Relaxed structures: Rh(001) on CaTiO3(001) (orthorhombic perovskite structure)

The metal film is strained to fit the substrate, and the learned potential PET-MAD placed it. DFT then relaxed the substrate's upper half and the film's two nearest planes, with the rest of the film rigid.

The substrate's slab alone (8 Ca, 24 O and 8 Ti atoms), relaxed in r2SCAN+rVV10:
40
Lattice="5.4347 0 0 0 7.6078 0 0 0 28.5809" pbc="T T F"
O 4.517 0.058 5.5
O 4.517 3.744 5.5
O 2.549 5.705 5.979
Ca 0.188 5.705 6.199
Ca 0.227 1.901 6.401
O 2.591 1.901 6.447
Ti 3.031 3.855 6.432
Ti 3.031 7.555 6.432
O 1.121 3.99 7.495
O 1.121 7.42 7.495
O 3.794 4.058 8.058
O 3.794 7.353 8.058
O 5.297 1.902 8.684
Ti 0.14 0.014 9.054
Ca 2.972 1.901 9.133
Ti 0.14 3.789 9.054
Ca 2.568 5.705 9.132
O 0.127 5.705 9.452
O 1.579 0.308 10.22
O 1.579 3.496 10.22
O 4.305 0.302 10.692
O 4.305 3.501 10.691
O 2.836 5.705 11.433
Ti 2.855 0.012 11.841
Ca 0.255 1.902 11.76
Ti 2.855 3.791 11.841
Ca 5.289 5.705 11.75
O 2.576 1.902 12.206
O 1.071 4.057 12.832
O 1.071 7.354 12.832
O 3.827 3.993 13.403
O 3.827 7.418 13.403
O 5.302 1.902 14.44
Ca 2.937 1.902 14.491
Ti 0.307 3.856 14.458
Ti 0.307 7.555 14.458
Ca 2.9 5.705 14.703
O 5.261 5.705 14.914
O 1.791 0.06 15.393
O 1.792 3.743 15.393

The strained film alone (24 Rh atoms), relaxed in r2SCAN+rVV10:
24
Lattice="5.4347 0 0 0 7.6078 0 0 0 28.5809" pbc="T T F"
Rh 1.601 0.773 17.609
Rh 4.319 0.773 17.609
Rh 1.601 3.309 17.609
Rh 4.319 3.309 17.609
Rh 1.601 5.845 17.609
Rh 4.319 5.845 17.609
Rh 0.239 2.042 19.492
Rh 2.956 2.042 19.492
Rh 0.239 4.578 19.492
Rh 2.956 4.578 19.492
Rh 0.239 7.114 19.492
Rh 2.956 7.114 19.492
Rh 1.596 0.774 21.417
Rh 4.313 0.774 21.417
Rh 1.596 3.31 21.417
Rh 4.313 3.31 21.417
Rh 1.596 5.846 21.417
Rh 4.313 5.846 21.417
Rh 0.237 2.042 23.311
Rh 2.954 2.042 23.311
Rh 0.237 4.578 23.311
Rh 2.954 4.578 23.311
Rh 0.237 7.114 23.311
Rh 2.954 7.114 23.311
